Relaxed structures from a DFT study of the reaction SiH2Cl* → SiH2* + Cl* (decomposition of an adsorbed fragment; the group's Cl moves to a surface Si atom that is three or more bonds from its site, and its Si atom bonds to a surface Si atom that is two bonds from its site) at the two atoms of one dimer (Si-SiH2Cl and Si-Cl) on otherwise clean Si(001)-2×1, strained by −1.5% in its plane

They can include metastable forms and reference structures, such as a clean host or a free molecule. Learned potentials proposed many of the starting structures, and made any amorphous part.

A slab (Cl2H34Si113), relaxed in r2SCAN+rVV10 with the first 64 atoms held:
149
Lattice="15.1441 0 0 0 15.1441 0 0 0 25" pbc="T T F"
H 1.893 0.771 6
H 5.679 0.771 6
H 9.465 0.771 6
H 13.251 0.771 6
H 1.893 3.015 6
H 5.679 3.015 6
H 9.465 3.015 6
H 13.251 3.015 6
H 1.893 4.557 6
H 5.679 4.557 6
H 9.465 4.557 6
H 13.251 4.557 6
H 1.893 6.801 6
H 5.679 6.801 6
H 9.465 6.801 6
H 13.251 6.801 6
H 1.893 8.343 6
H 5.679 8.343 6
H 9.465 8.343 6
H 13.251 8.343 6
H 1.893 10.587 6
H 5.679 10.587 6
H 9.465 10.587 6
H 13.251 10.587 6
H 1.893 12.129 6
H 5.679 12.129 6
H 9.465 12.129 6
H 13.251 12.129 6
H 1.893 14.373 6
H 5.679 14.373 6
H 9.465 14.373 6
H 13.251 14.373 6
Si 1.893 1.893 6.98
Si 5.679 1.893 6.98
Si 9.465 1.893 6.98
Si 13.251 1.893 6.98
Si 1.893 5.679 6.98
Si 5.679 5.679 6.98
Si 9.465 5.679 6.98
Si 13.251 5.679 6.98
Si 1.893 9.465 6.98
Si 5.679 9.465 6.98
Si 9.465 9.465 6.98
Si 13.251 9.465 6.98
Si 1.893 13.251 6.98
Si 5.679 13.251 6.98
Si 9.465 13.251 6.98
Si 13.251 13.251 6.98
Si 0 1.893 8.354
Si 3.786 1.893 8.354
Si 7.572 1.893 8.354
Si 11.358 1.893 8.354
Si 0 5.679 8.354
Si 3.786 5.679 8.354
Si 7.572 5.679 8.354
Si 11.358 5.679 8.354
Si 0 9.465 8.354
Si 3.786 9.465 8.354
Si 7.572 9.465 8.354
Si 11.358 9.465 8.354
Si 0 13.251 8.354
Si 3.786 13.251 8.354
Si 7.572 13.251 8.354
Si 11.358 13.251 8.354
Si 3.851 0 9.726
Si 7.559 -0.001 9.729
Si 11.424 -0.001 9.726
Si 15.128 0 9.728
Si 3.807 3.786 9.727
Si 7.516 3.787 9.733
Si 11.371 3.786 9.729
Si 15.084 3.785 9.723
Si 3.845 7.571 9.725
Si 7.538 7.572 9.717
Si 11.417 7.571 9.719
Si 15.128 7.572 9.725
Si 3.806 11.359 9.724
Si 7.515 11.358 9.729
Si 11.378 11.361 9.723
Si 15.086 11.36 9.723
Si 1.923 0 11.004
Si 1.867 3.787 11.001
Si 9.442 3.791 11.024
Si 1.919 7.572 11.006
Si 9.479 7.567 10.977
Si 1.869 11.358 11.001
Si 9.447 11.36 11.008
Si 9.499 15.142 11.007
Si 5.709 0.001 11.196
Si 13.28 -0.001 11.198
Si 5.652 3.788 11.198
Si 13.224 3.779 11.186
Si 5.698 7.569 11.196
Si 13.275 7.573 11.184
Si 5.65 11.358 11.193
Si 13.226 11.367 11.186
Si 1.894 1.895 12.348
Si 9.42 5.701 12.345
Si 9.434 9.45 12.316
Si 1.891 9.468 12.349
Si 1.895 13.25 12.348
Si 9.471 1.887 12.36
Si 1.889 5.678 12.35
Si 9.465 13.25 12.362
Si 5.677 1.893 12.616
Si 13.251 1.893 12.617
Si 5.676 5.676 12.622
Si 13.264 5.677 12.595
Si 5.675 9.467 12.609
Si 13.267 9.47 12.593
Si 13.249 13.25 12.621
Si 5.676 13.252 12.614
Si 11.256 5.713 13.835
Si 11.253 9.437 13.823
Si 7.683 9.526 13.85
Si 3.687 1.787 13.895
Si 11.269 1.766 13.908
Si 0.097 2.006 13.89
Si 7.668 1.992 13.896
Si 0.093 5.56 13.892
Si 7.669 5.617 13.894
Si 3.684 5.793 13.895
Si 3.688 9.353 13.891
Si 0.096 9.582 13.892
Si 0.099 13.135 13.892
Si 7.661 13.144 13.899
Si 3.689 13.363 13.895
Si 11.264 13.374 13.913
Si 0.986 -0.001 14.63
Si 10.322 3.746 14.627
Si 2.787 3.791 14.635
Si 0.978 7.57 14.628
Si 2.795 11.357 14.633
Si 10.313 11.396 14.633
Si 8.566 15.14 14.647
Si 8.166 7.585 15.076
Si 10.564 7.579 15.087
Si 3.199 0.003 15.389
Si 10.783 0 15.413
Si 0.571 3.783 15.398
Si 8.128 3.796 15.356
Si 3.19 7.575 15.388
Si 8.106 11.326 15.352
Si 0.579 11.358 15.398
Cl 11.384 7.592 16.996
H 6.068 8.836 17.052
Si 7.151 7.828 17.179
Cl 6.259 6.057 17.759
H 8.096 8.237 18.243

A slab (Cl2H34Si113), relaxed in r2SCAN+rVV10 with the first 64 atoms held:
149
Lattice="15.1441 0 0 0 15.1441 0 0 0 25" pbc="T T F"
H 1.893 0.771 6
H 5.679 0.771 6
H 9.465 0.771 6
H 13.251 0.771 6
H 1.893 3.015 6
H 5.679 3.015 6
H 9.465 3.015 6
H 13.251 3.015 6
H 1.893 4.557 6
H 5.679 4.557 6
H 9.465 4.557 6
H 13.251 4.557 6
H 1.893 6.801 6
H 5.679 6.801 6
H 9.465 6.801 6
H 13.251 6.801 6
H 1.893 8.343 6
H 5.679 8.343 6
H 9.465 8.343 6
H 13.251 8.343 6
H 1.893 10.587 6
H 5.679 10.587 6
H 9.465 10.587 6
H 13.251 10.587 6
H 1.893 12.129 6
H 5.679 12.129 6
H 9.465 12.129 6
H 13.251 12.129 6
H 1.893 14.373 6
H 5.679 14.373 6
H 9.465 14.373 6
H 13.251 14.373 6
Si 1.893 1.893 6.98
Si 5.679 1.893 6.98
Si 9.465 1.893 6.98
Si 13.251 1.893 6.98
Si 1.893 5.679 6.98
Si 5.679 5.679 6.98
Si 9.465 5.679 6.98
Si 13.251 5.679 6.98
Si 1.893 9.465 6.98
Si 5.679 9.465 6.98
Si 9.465 9.465 6.98
Si 13.251 9.465 6.98
Si 1.893 13.251 6.98
Si 5.679 13.251 6.98
Si 9.465 13.251 6.98
Si 13.251 13.251 6.98
Si 0 1.893 8.354
Si 3.786 1.893 8.354
Si 7.572 1.893 8.354
Si 11.358 1.893 8.354
Si 0 5.679 8.354
Si 3.786 5.679 8.354
Si 7.572 5.679 8.354
Si 11.358 5.679 8.354
Si 0 9.465 8.354
Si 3.786 9.465 8.354
Si 7.572 9.465 8.354
Si 11.358 9.465 8.354
Si 0 13.251 8.354
Si 3.786 13.251 8.354
Si 7.572 13.251 8.354
Si 11.358 13.251 8.354
Si 3.805 0 9.73
Si 7.508 0.001 9.728
Si 11.369 0.001 9.731
Si 15.079 0 9.726
Si 3.844 3.783 9.721
Si 7.558 3.784 9.725
Si 11.422 3.784 9.726
Si 15.126 3.786 9.725
Si 3.801 7.573 9.724
Si 7.515 7.572 9.721
Si 11.392 7.575 9.717
Si 15.083 7.572 9.726
Si 3.844 11.36 9.723
Si 7.556 11.359 9.727
Si 11.414 11.356 9.732
Si 15.122 11.359 9.726
Si 1.864 0.001 11.003
Si 9.43 0.007 11.015
Si 1.92 3.787 11.003
Si 9.493 3.783 11.005
Si 1.867 7.572 11.006
Si 9.454 7.578 10.979
Si 1.916 11.36 11
Si 9.484 11.354 11.019
Si 5.653 0.002 11.202
Si 13.219 0.001 11.196
Si 5.703 3.772 11.18
Si 13.282 3.786 11.194
Si 5.654 7.572 11.183
Si 13.23 7.572 11.198
Si 5.704 11.368 11.185
Si 13.277 11.356 11.197
Si 1.893 1.894 12.349
Si 9.521 5.692 12.31
Si 9.494 9.448 12.344
Si 1.889 9.468 12.347
Si 1.892 13.251 12.348
Si 9.463 1.901 12.371
Si 1.896 5.678 12.352
Si 9.463 13.254 12.36
Si 5.684 1.896 12.626
Si 13.25 1.894 12.617
Si 5.658 5.668 12.581
Si 13.253 5.675 12.615
Si 5.657 9.471 12.593
Si 13.247 9.466 12.62
Si 5.681 13.25 12.621
Si 13.251 13.251 12.615
Si 7.685 5.701 13.773
Si 7.657 9.434 13.842
Si 0.097 1.781 13.893
Si 7.668 1.788 13.926
Si 3.688 2.007 13.893
Si 11.267 2.014 13.905
Si 3.694 5.559 13.896
Si 11.255 5.595 13.876
Si 0.098 5.787 13.892
Si 0.095 9.351 13.893
Si 11.249 9.534 13.888
Si 3.683 9.583 13.889
Si 3.687 13.137 13.892
Si 11.263 13.148 13.899
Si 0.097 13.361 13.892
Si 7.667 13.374 13.909
Si 2.794 0 14.628
Si 10.373 0.01 14.643
Si 0.991 3.784 14.636
Si 2.804 7.569 14.625
Si 0.988 11.355 14.634
Si 8.611 11.394 14.643
Si 8.606 3.772 14.678
Si 10.719 7.559 15.04
Si 8.315 7.546 15.067
Si 8.158 0.003 15.406
Si 3.208 3.783 15.399
Si 10.832 3.81 15.397
Si 0.592 7.569 15.387
Si 10.816 11.344 15.375
Si 3.205 11.359 15.396
Si 0.582 15.142 15.389
Cl 11.43 7.552 16.994
Si 7.29 7.199 17.136
H 5.843 7.527 17.061
Cl 7.427 5.166 17.543
H 7.911 7.917 18.272

A slab (Cl2H36Si113), relaxed in r2SCAN+rVV10 with the first 64 atoms held:
151
Lattice="15.1441 0 0 0 15.1441 0 0 0 25" pbc="T T F"
H 1.893 0.771 6
H 5.679 0.771 6
H 9.465 0.771 6
H 13.251 0.771 6
H 1.893 3.015 6
H 5.679 3.015 6
H 9.465 3.015 6
H 13.251 3.015 6
H 1.893 4.557 6
H 5.679 4.557 6
H 9.465 4.557 6
H 13.251 4.557 6
H 1.893 6.801 6
H 5.679 6.801 6
H 9.465 6.801 6
H 13.251 6.801 6
H 1.893 8.343 6
H 5.679 8.343 6
H 9.465 8.343 6
H 13.251 8.343 6
H 1.893 10.587 6
H 5.679 10.587 6
H 9.465 10.587 6
H 13.251 10.587 6
H 1.893 12.129 6
H 5.679 12.129 6
H 9.465 12.129 6
H 13.251 12.129 6
H 1.893 14.373 6
H 5.679 14.373 6
H 9.465 14.373 6
H 13.251 14.373 6
Si 1.893 1.893 6.98
Si 5.679 1.893 6.98
Si 9.465 1.893 6.98
Si 13.251 1.893 6.98
Si 1.893 5.679 6.98
Si 5.679 5.679 6.98
Si 9.465 5.679 6.98
Si 13.251 5.679 6.98
Si 1.893 9.465 6.98
Si 5.679 9.465 6.98
Si 9.465 9.465 6.98
Si 13.251 9.465 6.98
Si 1.893 13.251 6.98
Si 5.679 13.251 6.98
Si 9.465 13.251 6.98
Si 13.251 13.251 6.98
Si 0 1.893 8.354
Si 3.786 1.893 8.354
Si 7.572 1.893 8.354
Si 11.358 1.893 8.354
Si 0 5.679 8.354
Si 3.786 5.679 8.354
Si 7.572 5.679 8.354
Si 11.358 5.679 8.354
Si 0 9.465 8.354
Si 3.786 9.465 8.354
Si 7.572 9.465 8.354
Si 11.358 9.465 8.354
Si 0 13.251 8.354
Si 3.786 13.251 8.354
Si 7.572 13.251 8.354
Si 11.358 13.251 8.354
Si 15.079 0.001 9.726
Si 3.838 3.789 9.736
Si 7.549 3.787 9.735
Si 11.387 3.792 9.745
Si 15.113 3.786 9.731
Si 3.813 7.566 9.712
Si 7.518 7.57 9.718
Si 11.402 7.558 9.706
Si 15.099 7.568 9.716
Si 3.835 11.365 9.72
Si 7.545 11.362 9.716
Si 11.431 11.372 9.705
Si 15.139 11.361 9.724
Si 3.81 15.141 9.737
Si 7.514 15.141 9.739
Si 11.357 15.138 9.745
Si 1.862 0.001 11.005
Si 1.902 3.791 11.016
Si 9.467 7.534 10.96
Si 1.883 7.572 10.989
Si 1.919 11.352 11.023
Si 9.5 11.393 10.957
Si 9.461 3.809 11.058
Si 9.424 15.117 11.056
Si 13.22 0.007 11.197
Si 5.705 3.788 11.206
Si 13.257 3.782 11.198
Si 5.656 7.56 11.176
Si 13.247 7.556 11.175
Si 5.69 11.38 11.174
Si 13.284 11.375 11.17
Si 5.66 15.133 11.219
Si 9.572 9.464 12.186
Si 1.907 5.694 12.341
Si 1.955 9.446 12.35
Si 1.883 1.891 12.357
Si 9.448 1.89 12.375
Si 9.436 5.719 12.414
Si 9.397 13.206 12.406
Si 1.887 13.256 12.359
Si 5.66 9.473 12.542
Si 5.675 1.893 12.627
Si 13.242 1.894 12.633
Si 5.666 5.685 12.629
Si 13.212 5.674 12.616
Si 13.287 9.47 12.551
Si 13.26 13.254 12.609
Si 5.693 13.237 12.654
Si 7.755 9.478 13.563
Si 0.081 5.713 13.847
Si 0.115 9.431 13.833
Si 11.29 9.475 13.768
Si 0.092 1.773 13.911
Si 7.658 1.792 13.921
Si 3.681 1.999 13.898
Si 11.248 2.009 13.918
Si 3.664 5.599 13.876
Si 11.222 5.627 13.917
Si 3.714 9.531 13.896
Si 3.685 13.14 13.899
Si 11.256 13.201 13.865
Si 0.095 13.375 13.912
Si 7.617 5.799 13.98
Si 7.658 13.239 14.009
Si 1.032 3.754 14.649
Si 1.045 11.393 14.637
Si 2.791 15.141 14.646
Si 10.317 0.022 14.659
Si 8.57 3.793 14.69
Si 10.671 7.616 15.033
Si 0.754 7.572 15.109
Si 3.154 7.561 15.051
Si 8.278 7.798 15.105
Si 8.249 11.18 15.091
Si 10.637 11.296 15.08
Si 0.576 0.002 15.414
Si 3.239 3.8 15.377
Si 10.784 3.81 15.383
Si 3.247 11.34 15.376
Si 8.118 15.126 15.39
H 11.239 11.269 16.443
H 0.205 7.584 16.492
H 6.023 9.488 16.588
Si 7.511 9.49 16.629
Cl 11.482 7.726 16.95
Cl 3.868 7.506 17.006
H 7.958 9.485 18.049

A slab (Cl2H34Si113), relaxed in r2SCAN+rVV10 with the first 64 atoms held:
149
Lattice="15.1441 0 0 0 15.1441 0 0 0 25" pbc="T T F"
H 1.893 0.771 6
H 5.679 0.771 6
H 9.465 0.771 6
H 13.251 0.771 6
H 1.893 3.015 6
H 5.679 3.015 6
H 9.465 3.015 6
H 13.251 3.015 6
H 1.893 4.557 6
H 5.679 4.557 6
H 9.465 4.557 6
H 13.251 4.557 6
H 1.893 6.801 6
H 5.679 6.801 6
H 9.465 6.801 6
H 13.251 6.801 6
H 1.893 8.343 6
H 5.679 8.343 6
H 9.465 8.343 6
H 13.251 8.343 6
H 1.893 10.587 6
H 5.679 10.587 6
H 9.465 10.587 6
H 13.251 10.587 6
H 1.893 12.129 6
H 5.679 12.129 6
H 9.465 12.129 6
H 13.251 12.129 6
H 1.893 14.373 6
H 5.679 14.373 6
H 9.465 14.373 6
H 13.251 14.373 6
Si 1.893 1.893 6.98
Si 5.679 1.893 6.98
Si 9.465 1.893 6.98
Si 13.251 1.893 6.98
Si 1.893 5.679 6.98
Si 5.679 5.679 6.98
Si 9.465 5.679 6.98
Si 13.251 5.679 6.98
Si 1.893 9.465 6.98
Si 5.679 9.465 6.98
Si 9.465 9.465 6.98
Si 13.251 9.465 6.98
Si 1.893 13.251 6.98
Si 5.679 13.251 6.98
Si 9.465 13.251 6.98
Si 13.251 13.251 6.98
Si 0 1.893 8.354
Si 3.786 1.893 8.354
Si 7.572 1.893 8.354
Si 11.358 1.893 8.354
Si 0 5.679 8.354
Si 3.786 5.679 8.354
Si 7.572 5.679 8.354
Si 11.358 5.679 8.354
Si 0 9.465 8.354
Si 3.786 9.465 8.354
Si 7.572 9.465 8.354
Si 11.358 9.465 8.354
Si 0 13.251 8.354
Si 3.786 13.251 8.354
Si 7.572 13.251 8.354
Si 11.358 13.251 8.354
Si 15.08 0.001 9.725
Si 3.839 3.789 9.735
Si 7.549 3.788 9.732
Si 11.385 3.792 9.744
Si 15.113 3.786 9.731
Si 3.806 7.565 9.716
Si 7.514 7.57 9.716
Si 11.399 7.558 9.706
Si 15.099 7.568 9.717
Si 3.84 11.365 9.719
Si 7.554 11.363 9.72
Si 11.431 11.372 9.705
Si 15.142 11.361 9.725
Si 3.812 15.141 9.736
Si 7.515 15.14 9.738
Si 11.355 15.137 9.745
Si 1.864 0.001 11.001
Si 1.904 3.79 11.014
Si 9.463 7.534 10.958
Si 1.877 7.572 11.001
Si 1.925 11.35 11.022
Si 9.508 11.398 10.97
Si 9.458 3.811 11.056
Si 9.423 15.116 11.058
Si 13.22 0.008 11.195
Si 5.706 3.787 11.203
Si 13.255 3.781 11.196
Si 5.652 7.557 11.174
Si 13.244 7.555 11.173
Si 5.695 11.381 11.172
Si 13.285 11.375 11.168
Si 5.662 15.133 11.218
Si 9.571 9.462 12.189
Si 1.885 1.89 12.352
Si 9.447 1.893 12.37
Si 1.908 5.69 12.35
Si 9.432 5.721 12.412
Si 1.958 9.447 12.36
Si 9.403 13.211 12.425
Si 1.895 13.255 12.354
Si 5.66 9.472 12.537
Si 13.283 9.469 12.546
Si 5.677 1.893 12.626
Si 13.239 1.893 12.63
Si 5.667 5.681 12.627
Si 13.202 5.674 12.613
Si 13.268 13.255 12.607
Si 5.698 13.239 12.653
Si 7.751 9.476 13.561
Si 0.065 5.709 13.85
Si 0.102 9.436 13.837
Si 11.295 9.465 13.77
Si 0.092 1.772 13.902
Si 7.659 1.789 13.921
Si 3.682 2 13.894
Si 11.243 2.006 13.909
Si 3.67 5.593 13.878
Si 11.215 5.624 13.917
Si 3.724 9.533 13.899
Si 3.692 13.139 13.897
Si 11.278 13.207 13.881
Si 0.103 13.376 13.905
Si 7.616 5.798 13.979
Si 7.656 13.245 14.016
Si 1.029 3.754 14.64
Si 1.046 11.393 14.636
Si 2.796 15.14 14.642
Si 10.322 0.018 14.666
Si 8.569 3.79 14.688
Si 3.171 7.559 15.047
Si 10.669 7.611 15.039
Si 10.615 11.296 15.031
Si 0.776 7.572 15.053
Si 8.276 7.797 15.104
Si 8.237 11.182 15.091
Si 0.579 0.003 15.406
Si 3.235 3.795 15.377
Si 10.784 3.804 15.381
Si 3.251 11.342 15.377
Si 8.12 15.128 15.399
H 6.006 9.49 16.526
Si 7.492 9.489 16.616
Cl 3.88 7.493 17.001
Cl 11.476 7.716 16.956
H 7.897 9.481 18.049

A slab (Cl2H34Si113), relaxed in r2SCAN+rVV10 with the first 64 atoms held:
149
Lattice="15.1441 0 0 0 15.1441 0 0 0 25" pbc="T T F"
H 1.893 0.771 6
H 5.679 0.771 6
H 9.465 0.771 6
H 13.251 0.771 6
H 1.893 3.015 6
H 5.679 3.015 6
H 9.465 3.015 6
H 13.251 3.015 6
H 1.893 4.557 6
H 5.679 4.557 6
H 9.465 4.557 6
H 13.251 4.557 6
H 1.893 6.801 6
H 5.679 6.801 6
H 9.465 6.801 6
H 13.251 6.801 6
H 1.893 8.343 6
H 5.679 8.343 6
H 9.465 8.343 6
H 13.251 8.343 6
H 1.893 10.587 6
H 5.679 10.587 6
H 9.465 10.587 6
H 13.251 10.587 6
H 1.893 12.129 6
H 5.679 12.129 6
H 9.465 12.129 6
H 13.251 12.129 6
H 1.893 14.373 6
H 5.679 14.373 6
H 9.465 14.373 6
H 13.251 14.373 6
Si 1.893 1.893 6.98
Si 5.679 1.893 6.98
Si 9.465 1.893 6.98
Si 13.251 1.893 6.98
Si 1.893 5.679 6.98
Si 5.679 5.679 6.98
Si 9.465 5.679 6.98
Si 13.251 5.679 6.98
Si 1.893 9.465 6.98
Si 5.679 9.465 6.98
Si 9.465 9.465 6.98
Si 13.251 9.465 6.98
Si 1.893 13.251 6.98
Si 5.679 13.251 6.98
Si 9.465 13.251 6.98
Si 13.251 13.251 6.98
Si 0 1.893 8.354
Si 3.786 1.893 8.354
Si 7.572 1.893 8.354
Si 11.358 1.893 8.354
Si 0 5.679 8.354
Si 3.786 5.679 8.354
Si 7.572 5.679 8.354
Si 11.358 5.679 8.354
Si 0 9.465 8.354
Si 3.786 9.465 8.354
Si 7.572 9.465 8.354
Si 11.358 9.465 8.354
Si 0 13.251 8.354
Si 3.786 13.251 8.354
Si 7.572 13.251 8.354
Si 11.358 13.251 8.354
Si 3.821 0.002 9.735
Si 11.373 0.01 9.748
Si 3.827 3.779 9.708
Si 7.535 3.782 9.709
Si 11.423 3.771 9.712
Si 15.125 3.78 9.72
Si 3.805 7.579 9.719
Si 7.517 7.576 9.718
Si 11.402 7.585 9.706
Si 15.1 7.577 9.715
Si 3.839 11.354 9.728
Si 7.544 11.354 9.729
Si 11.389 11.352 9.749
Si 15.106 11.358 9.735
Si 15.087 15.141 9.726
Si 7.548 0.012 9.758
Si 1.913 3.785 11.001
Si 9.481 3.758 10.959
Si 1.874 7.576 11.005
Si 9.467 7.652 10.96
Si 9.45 11.339 11.045
Si 1.909 11.357 11.003
Si 1.874 15.136 11.002
Si 9.467 0.026 11.098
Si 5.677 3.771 11.158
Si 13.277 3.763 11.182
Si 5.652 7.601 11.175
Si 13.25 7.598 11.169
Si 5.697 11.346 11.196
Si 13.257 11.352 11.214
Si 5.677 15.14 11.213
Si 13.234 15.115 11.2
Si 9.53 5.705 12.156
Si 1.886 1.89 12.339
Si 1.912 5.679 12.345
Si 9.446 9.448 12.428
Si 1.883 9.467 12.355
Si 1.89 13.247 12.355
Si 9.507 13.235 12.385
Si 9.43 1.979 12.465
Si 5.638 5.679 12.524
Si 13.329 5.683 12.537
Si 5.653 1.906 12.622
Si 13.271 1.871 12.61
Si 5.689 9.464 12.645
Si 13.218 9.455 12.635
Si 5.677 13.236 12.618
Si 13.214 13.237 12.65
Si 7.723 5.695 13.557
Si 11.309 5.726 13.698
Si 0.106 1.761 13.899
Si 3.667 2.007 13.889
Si 3.707 5.569 13.888
Si 0.119 5.791 13.885
Si 0.08 9.345 13.891
Si 3.685 9.586 13.892
Si 11.231 9.552 13.93
Si 3.69 13.124 13.899
Si 11.23 13.117 13.95
Si 7.678 13.153 13.873
Si 0.085 13.348 13.886
Si 11.322 1.755 13.962
Si 7.584 1.994 14.002
Si 7.657 9.431 13.978
Si 0.987 3.777 14.625
Si 10.518 3.785 14.638
Si 2.805 7.576 14.622
Si 0.978 11.346 14.635
Si 2.801 15.132 14.631
Si 8.551 15.136 14.69
Si 10.651 7.54 15.019
Si 8.213 4.002 15.105
Si 8.261 7.393 15.07
Si 8.449 11.318 15.166
Si 10.77 15.044 15.263
Si 3.203 3.79 15.388
Si 0.591 7.567 15.388
Si 3.193 11.352 15.403
Si 0.588 15.122 15.39
Si 10.85 11.323 15.462
H 6.07 5.676 16.629
Si 7.56 5.736 16.641
Cl 11.432 7.338 16.94
Cl 7.449 11.402 17.003
H 8.037 5.713 18.05

A slab (Cl2H34Si113), relaxed in r2SCAN+rVV10 with the first 64 atoms held:
149
Lattice="15.1441 0 0 0 15.1441 0 0 0 25" pbc="T T F"
H 1.893 0.771 6
H 5.679 0.771 6
H 9.465 0.771 6
H 13.251 0.771 6
H 1.893 3.015 6
H 5.679 3.015 6
H 9.465 3.015 6
H 13.251 3.015 6
H 1.893 4.557 6
H 5.679 4.557 6
H 9.465 4.557 6
H 13.251 4.557 6
H 1.893 6.801 6
H 5.679 6.801 6
H 9.465 6.801 6
H 13.251 6.801 6
H 1.893 8.343 6
H 5.679 8.343 6
H 9.465 8.343 6
H 13.251 8.343 6
H 1.893 10.587 6
H 5.679 10.587 6
H 9.465 10.587 6
H 13.251 10.587 6
H 1.893 12.129 6
H 5.679 12.129 6
H 9.465 12.129 6
H 13.251 12.129 6
H 1.893 14.373 6
H 5.679 14.373 6
H 9.465 14.373 6
H 13.251 14.373 6
Si 1.893 1.893 6.98
Si 5.679 1.893 6.98
Si 9.465 1.893 6.98
Si 13.251 1.893 6.98
Si 1.893 5.679 6.98
Si 5.679 5.679 6.98
Si 9.465 5.679 6.98
Si 13.251 5.679 6.98
Si 1.893 9.465 6.98
Si 5.679 9.465 6.98
Si 9.465 9.465 6.98
Si 13.251 9.465 6.98
Si 1.893 13.251 6.98
Si 5.679 13.251 6.98
Si 9.465 13.251 6.98
Si 13.251 13.251 6.98
Si 0 1.893 8.354
Si 3.786 1.893 8.354
Si 7.572 1.893 8.354
Si 11.358 1.893 8.354
Si 0 5.679 8.354
Si 3.786 5.679 8.354
Si 7.572 5.679 8.354
Si 11.358 5.679 8.354
Si 0 9.465 8.354
Si 3.786 9.465 8.354
Si 7.572 9.465 8.354
Si 11.358 9.465 8.354
Si 0 13.251 8.354
Si 3.786 13.251 8.354
Si 7.572 13.251 8.354
Si 11.358 13.251 8.354
Si 3.824 0.001 9.738
Si 15.092 0.002 9.721
Si 3.836 3.79 9.729
Si 7.535 3.789 9.733
Si 15.103 3.787 9.736
Si 3.809 7.564 9.721
Si 7.518 7.567 9.719
Si 11.407 7.56 9.702
Si 15.107 7.569 9.711
Si 3.824 11.365 9.706
Si 7.533 11.363 9.707
Si 11.428 11.372 9.708
Si 15.124 11.365 9.721
Si 11.374 15.135 9.746
Si 11.371 3.789 9.757
Si 7.549 15.132 9.761
Si 9.485 11.375 10.948
Si 1.875 0.009 11.001
Si 1.904 3.788 11.004
Si 9.473 7.48 10.953
Si 1.878 7.569 11.004
Si 1.912 11.361 11.002
Si 9.433 3.783 11.066
Si 9.471 15.11 11.099
Si 5.679 0.016 11.221
Si 13.24 0.026 11.19
Si 5.688 3.8 11.204
Si 13.247 3.792 11.211
Si 5.654 7.54 11.182
Si 13.256 7.556 11.158
Si 5.673 11.378 11.154
Si 13.277 11.385 11.183
Si 9.524 9.429 12.144
Si 1.91 9.466 12.345
Si 1.884 13.257 12.34
Si 1.881 1.897 12.354
Si 9.443 1.88 12.419
Si 1.882 5.679 12.355
Si 9.4 5.691 12.426
Si 5.632 9.471 12.518
Si 13.328 9.464 12.537
Si 9.432 13.147 12.454
Si 5.682 1.917 12.637
Si 13.222 1.902 12.639
Si 13.236 5.698 12.619
Si 5.648 13.244 12.614
Si 13.265 13.279 12.609
Si 5.7 5.681 12.657
Si 7.716 9.461 13.547
Si 11.299 9.448 13.685
Si 0.082 1.791 13.892
Si 11.225 1.915 13.914
Si 3.68 2.025 13.896
Si 3.685 5.563 13.888
Si 11.233 5.702 13.879
Si 0.083 5.804 13.895
Si 0.117 9.353 13.886
Si 3.705 9.58 13.888
Si 3.666 13.145 13.888
Si 0.101 13.385 13.896
Si 7.638 2.084 13.967
Si 7.657 5.649 14.014
Si 7.588 13.18 13.972
Si 11.316 13.439 13.96
Si 2.796 0.018 14.632
Si 0.967 3.798 14.64
Si 2.805 7.572 14.621
Si 0.983 11.369 14.623
Si 10.511 11.403 14.605
Si 8.51 0.066 14.676
Si 10.608 7.66 15.023
Si 10.564 3.825 15.126
Si 8.219 7.75 15.056
Si 8.21 11.169 15.083
Si 10.74 0.088 15.341
Si 0.583 0.018 15.395
Si 3.184 3.798 15.398
Si 0.591 7.58 15.394
Si 3.199 11.361 15.385
Si 8.154 3.841 15.476
Si 7.56 9.435 16.624
H 6.07 9.512 16.622
Cl 11.412 7.828 16.933
Cl 11.574 3.818 16.956
H 8.041 9.465 18.032
